Relaxed crystal structures

BaSrZrO4 (P-31m), relaxed in r2SCAN:
{"group": "P-31m", "cell": {"a": 5.837, "c": 7.923}, "sites": [["Ba", "2c", "1/3", "2/3", 0], ["Sr", "2d", "1/3", "2/3", 0.5], ["Zr", "2e", 0, 0, 0.2542], ["O", "1a", 0, 0, 0], ["O", "1b", 0, 0, 0.5], ["O", "6k", 0.3533, 0, 0.2607]]}

BaSrZrO4 (P-421m), relaxed in r2SCAN:
{"group": "P-42_1m", "cell": {"a": 5.909, "c": 12.998}, "sites": [["Zr", "4e", 0.2513, 0.7513, 0.2391], ["Sr", "4e", 0.2689, 0.7689, 0.9007], ["Ba", "4e", 0.2478, 0.7478, 0.6052], ["O", "4e", 0.2748, 0.7748, 0.4026], ["O", "4e", 0.2053, 0.7053, 0.0814], ["O", "4d", 0, 0, 0.2383], ["O", "2c", 0, 0.5, 0.2584], ["O", "2c", 0, 0.5, 0.7813]]}

BaSrZrO4 (Cmcm), relaxed in r2SCAN:
{"group": "Cmcm", "cell": {"a": 4.144, "b": 17.837, "c": 6.067}, "sites": [["Zr", "4c", 0, 0.0845, 0.25], ["Ba", "4c", 0, 0.4203, 0.25], ["Sr", "4c", 0, 0.7277, 0.25], ["O", "4a", 0, 0, 0], ["O", "4c", 0, 0.5794, 0.25], ["O", "8f", 0, 0.1703, 0.0161]]}

BaSrZrO4 (P21/c), relaxed in r2SCAN:
{"group": "P2_1/c", "cell": {"a": 9.148, "b": 6.077, "c": 8.284, "beta": 103.37}, "sites": [["Ba", "4e", 0.161, 0.2516, 0.0391], ["Sr", "4e", 0.4567, 0.7492, 0.1114], ["Zr", "4e", 0.1683, 0.748, 0.7923], ["O", "4e", 0.0077, 0.0099, 0.7317], ["O", "4e", 0.1601, 0.7106, 0.5409], ["O", "4e", 0.3308, 0.5025, 0.8551], ["O", "4e", 0.349, 0.5322, 0.3231]]}

BaSrZrO4 (C2/m), relaxed in r2SCAN:
{"group": "C2/m", "cell": {"a": 21.782, "b": 4.155, "c": 12.084, "beta": 124.5}, "sites": [["Zr", "4i", 0.0016, 0, 0.257], ["Zr", "4i", 0.1653, 0, 0.1715], ["O", "4i", 0.5028, 0, 0.2519], ["O", "4i", 0.6627, 0, 0.1707], ["O", "4i", 0.0809, 0, 0.96], ["O", "4i", 0.0837, 0, 0.212], ["O", "4i", 0.0843, 0, 0.7151], ["O", "4i", 0.0884, 0, 0.4559], ["O", "4i", 0.2487, 0, 0.1347], ["O", "4i", 0.25, 0, 0.3758], ["Ba", "2b", 0, 0.5, 0], ["Ba", "2d", 0, 0.5, 0.5], ["Ba", "4i", 0.654, 0, 0.9229], ["Sr", "4i", 0.6529, 0, 0.3852], ["Sr", "4i", 0.8093, 0, 0.3117]]}

BaSrZrO4 (P-1), relaxed in r2SCAN:
{"group": "P-1", "cell": {"a": 8.328, "b": 10.911, "c": 11.125, "alpha": 66.58, "beta": 78.79, "gamma": 78.73}, "sites": [["Ba", "2i", 0.1689, 0.4218, 0.3851], ["Ba", "2i", 0.2511, 0.4998, 0.0011], ["Ba", "2i", 0.2517, 1.0014, 0.4912], ["Ba", "2i", 0.3224, 0.5771, 0.6135], ["Sr", "2i", 0.0975, 0.8141, 0.3072], ["Sr", "2i", 0.184, 0.8844, 0.9291], ["Sr", "2i", 0.3301, 0.1118, 0.0867], ["Sr", "2i", 0.3979, 0.1889, 0.6886], ["Zr", "2i", 0.0023, 0.2418, 0.252], ["Zr", "2i", 0.0823, 0.3276, 0.8407], ["Zr", "2i", 0.4188, 0.6722, 0.1594], ["Zr", "2i", 0.4998, 0.2441, 0.253], ["O", "2i", 0.0316, 0.2729, 0.0463], ["O", "2i", 0.0328, 0.775, 0.5513], ["O", "2i", 0.0521, 0.5382, 0.808], ["O", "2i", 0.083, 0.0419, 0.292], ["O", "2i", 0.1147, 0.1278, 0.854], ["O", "2i", 0.1362, 0.3795, 0.6348], ["O", "2i", 0.1686, 0.6588, 0.1664], ["O", "2i", 0.2468, 0.7739, 0.7389], ["O", "2i", 0.2503, 0.2699, 0.2296], ["O", "2i", 0.3323, 0.3141, 0.8556], ["O", "2i", 0.355, 0.8794, 0.1048], ["O", "2i", 0.3827, 0.6516, 0.3581], ["O", "2i", 0.4414, 0.2063, 0.4538], ["O", "2i", 0.4484, 0.7005, 0.9576], ["O", "2i", 0.4721, 0.4591, 0.2111], ["O", "2i", 0.4812, 0.9521, 0.7327]]}

BaSrZrO4 (C2/m), relaxed in r2SCAN:
{"group": "C2/m", "cell": {"a": 17.866, "b": 4.157, "c": 12.119, "beta": 90.69}, "sites": [["Zr", "2a", 0, 0, 0], ["Zr", "2c", 0, 0, 0.5], ["Zr", "4i", 0.1635, 0, 0.257], ["O", "2b", 0, 0.5, 0], ["O", "2d", 0, 0.5, 0.5], ["O", "4i", 0.6593, 0, 0.2585], ["O", "4i", 0.0791, 0, 0.1297], ["O", "4i", 0.0744, 0, 0.3682], ["O", "4i", 0.0895, 0, 0.8854], ["O", "4i", 0.0948, 0, 0.6064], ["O", "4i", 0.248, 0, 0.1395], ["O", "4i", 0.2441, 0, 0.3803], ["Ba", "4i", 0.4962, 0, 0.25], ["Ba", "4i", 0.655, 0, 0.0174], ["Sr", "4i", 0.6532, 0, 0.4849], ["Sr", "4i", 0.8084, 0, 0.2536]]}

BaSrZrO4 (C2/m), relaxed in r2SCAN:
{"group": "C2/m", "cell": {"a": 8.354, "b": 8.348, "c": 13.037, "beta": 90.14}, "sites": [["Ba", "8j", 0.2494, 0.2476, 0.849], ["Sr", "4i", 0.0201, 0, 0.354], ["Sr", "4i", 0.4842, 0, 0.355], ["Zr", "2a", 0, 0, 0], ["Zr", "2b", 0, 0.5, 0], ["Zr", "4f", 0.25, 0.25, 0.5], ["O", "4g", 0, 0.25, 0], ["O", "4h", 0, 0.2722, 0.5], ["O", "4i", 0.0134, 0, 0.8365], ["O", "4i", 0.2299, 0, 0.5296], ["O", "4i", 0.2501, 0, 0.008], ["O", "4i", 0.4856, 0, 0.8363], ["O", "8j", 0.2482, 0.1984, 0.3435]]}

Ba2ZrO4 (P21/c), relaxed in r2SCAN:
{"group": "P2_1/c", "cell": {"a": 9.487, "b": 6.154, "c": 8.325, "beta": 102.67}, "sites": [["Ba", "4e", 0.1535, 0.2506, 0.0382], ["Ba", "4e", 0.4548, 0.7521, 0.1133], ["Zr", "4e", 0.1606, 0.7488, 0.7901], ["O", "4e", 0.0011, 0.0008, 0.7321], ["O", "4e", 0.1492, 0.7169, 0.5372], ["O", "4e", 0.3249, 0.5145, 0.844], ["O", "4e", 0.3272, 0.5212, 0.3192]]}

BaSrZrO4 (Pmmn), relaxed in r2SCAN:
{"group": "Pmmn", "origin": 2, "cell": {"a": 4.157, "b": 12.112, "c": 17.887}, "sites": [["Ba", "2a", 0.25, 0.25, 0.2434], ["Ba", "2b", 0.25, 0.75, 0.2509], ["Ba", "4e", 0.25, 0.0148, 0.4019], ["Sr", "2a", 0.25, 0.25, 0.5583], ["Sr", "2b", 0.25, 0.75, 0.9414], ["Sr", "4e", 0.25, 0.517, 0.0949], ["Zr", "2a", 0.25, 0.25, 0.9165], ["Zr", "2b", 0.25, 0.75, 0.5893], ["Zr", "4e", 0.25, 0.0009, 0.7542], ["O", "2a", 0.25, 0.25, 0.4068], ["O", "2b", 0.25, 0.75, 0.088], ["O", "4e", 0.25, 0.1135, 0.6616], ["O", "4e", 0.25, 0.1271, 0.9981], ["O", "4e", 0.25, 0.1302, 0.831], ["O", "4e", 0.25, 0.5018, 0.2441], ["O", "4e", 0.25, 0.6093, 0.845], ["O", "4e", 0.25, 0.6304, 0.6766], ["O", "4e", 0.25, 0.6317, 0.5057]]}

BaSrZrO4 (Cmme), relaxed in r2SCAN:
{"group": "Cmme", "cell": {"a": 8.355, "b": 8.356, "c": 25.998}, "sites": [["Ba", "8m", 0, 0.0031, 0.1828], ["Ba", "8n", 0.2487, 0.25, 0.9231], ["Sr", "8m", 0, 0.0181, 0.6694], ["Sr", "8n", 0.2321, 0.25, 0.4293], ["Zr", "4c", 0, 0, 0], ["Zr", "4d", 0, 0, 0.5], ["Zr", "8n", 0.2493, 0.25, 0.2604], ["O", "4a", 0.25, 0, 0], ["O", "4b", 0.25, 0, 0.5], ["O", "4g", 0, 0.25, 0.0036], ["O", "4g", 0, 0.25, 0.2703], ["O", "4g", 0, 0.25, 0.5137], ["O", "4g", 0, 0.25, 0.7491], ["O", "8l", 0.25, 0, 0.261], ["O", "8m", 0, 0.0122, 0.9185], ["O", "8m", 0, 0.0494, 0.4209], ["O", "8n", 0.2047, 0.25, 0.6607], ["O", "8n", 0.2273, 0.25, 0.1786]]}

BaSrZrO4 (Cm), relaxed in r2SCAN:
{"group": "Cm", "cell": {"a": 17.855, "b": 4.155, "c": 9.5, "beta": 106.93}, "sites": [["Ba", "2a", 0, 0, 0], ["Ba", "2a", 0.0973, 0, 0.6482], ["Ba", "2a", 0.2054, 0, 0.3085], ["Sr", "2a", 0.3016, 0, 0.9528], ["Sr", "2a", 0.4068, 0, 0.6482], ["Sr", "2a", 0.8951, 0, 0.3006], ["Zr", "2a", 0.5409, 0, 0.3154], ["Zr", "2a", 0.6538, 0, 0.9764], ["Zr", "2a", 0.7611, 0, 0.6386], ["O", "2a", 0.0451, 0, 0.3134], ["O", "2a", 0.156, 0, 0.9763], ["O", "2a", 0.2579, 0, 0.6419], ["O", "2a", 0.4334, 0, 0.1455], ["O", "2a", 0.477, 0, 0.4641], ["O", "2a", 0.5383, 0, 0.8281], ["O", "2a", 0.6062, 0, 0.156], ["O", "2a", 0.6511, 0, 0.4751], ["O", "2a", 0.6988, 0, 0.7961], ["O", "2a", 0.7701, 0, 0.1127], ["O", "2a", 0.825, 0, 0.4863], ["O", "2a", 0.8664, 0, 0.806]]}
